Relaxed surfaces of CuPt (P4/mmm)

Miller indices refer to the conventional cell with roughly a = 2.8 Å, c = 3.6 Å. A slab's termination, or an adsorbate's site, needn't be the most stable one. Unless it was free, the lattice is the bulk crystal's, which may come from another functional.

A (101) slab (4 Cu and 4 Pt atoms), relaxed in RPBE:
8
Lattice="2.7828 0 0 0 4.6096 0 0 0 20.8755" pbc="T T F"
Pt 1.391 2.155 7.115
Cu 0 4.444 7.136
Cu 0 2.89 9.312
Pt 1.391 0.589 9.353
Pt 1.391 3.59 11.523
Cu 0 1.289 11.563
Cu 0 4.345 13.74
Pt 1.391 2.025 13.76

A (101) slab with H added as an adsorbate (8 Cu, 1 H and 8 Pt atoms), relaxed in RPBE with the first 8 atoms held:
17
Lattice="2.7828 4.6096 0 -2.7828 4.6096 0 0 0 20.8755" pbc="T T F"
Cu 0 4.444 5.886
Pt -1.391 6.764 5.865
Pt 1.391 6.764 5.865
Cu 0 9.053 5.886
Cu 0 2.89 8.062
Pt -1.391 5.198 8.103
Pt 1.391 5.198 8.103
Cu 0 7.499 8.062
Cu 0 1.277 10.324
Pt -1.396 3.575 10.265
Pt 1.396 3.575 10.265
Cu 0 5.879 10.311
Cu 0 4.265 12.474
Pt -1.348 6.562 12.543
Pt 1.348 6.562 12.543
Cu 0 8.895 12.478
H 0 1.852 13.544

A (101) slab with H added as an adsorbate (8 Cu, 1 H and 8 Pt atoms), relaxed in RPBE with the first 8 atoms held:
17
Lattice="2.7828 4.6096 0 -2.7828 4.6096 0 0 0 20.8755" pbc="T T F"
Cu 0 4.444 5.886
Pt -1.391 6.764 5.865
Pt 1.391 6.764 5.865
Cu 0 9.053 5.886
Cu 0 2.89 8.062
Pt -1.391 5.198 8.103
Pt 1.391 5.198 8.103
Cu 0 7.499 8.062
Pt -1.391 3.562 10.249
Cu 0.021 1.269 10.303
Pt 1.391 3.597 10.311
Cu -0.021 5.878 10.303
Pt 1.391 6.554 12.444
Cu 0.019 4.236 12.522
Cu -0.019 8.845 12.522
Pt -1.391 6.526 12.554
H -1.391 5.084 13.45

A (101) slab with H added as an adsorbate (8 Cu, 1 H and 8 Pt atoms), relaxed in RPBE with the first 8 atoms held:
17
Lattice="2.7828 4.6096 0 -2.7828 4.6096 0 0 0 20.8755" pbc="T T F"
Cu 0 4.444 5.886
Pt -1.391 6.764 5.865
Pt 1.391 6.764 5.865
Cu 0 9.053 5.886
Cu 0 2.89 8.062
Pt -1.391 5.198 8.103
Pt 1.391 5.198 8.103
Cu 0 7.499 8.062
Cu 0.001 1.291 10.31
Pt -1.391 3.591 10.259
Pt 1.391 3.611 10.281
Cu -0.001 5.901 10.31
Cu 0.02 4.338 12.495
Pt -1.391 6.612 12.48
Cu -0.02 8.947 12.495
Pt 1.391 6.621 12.554
H -1.391 3.418 13.44
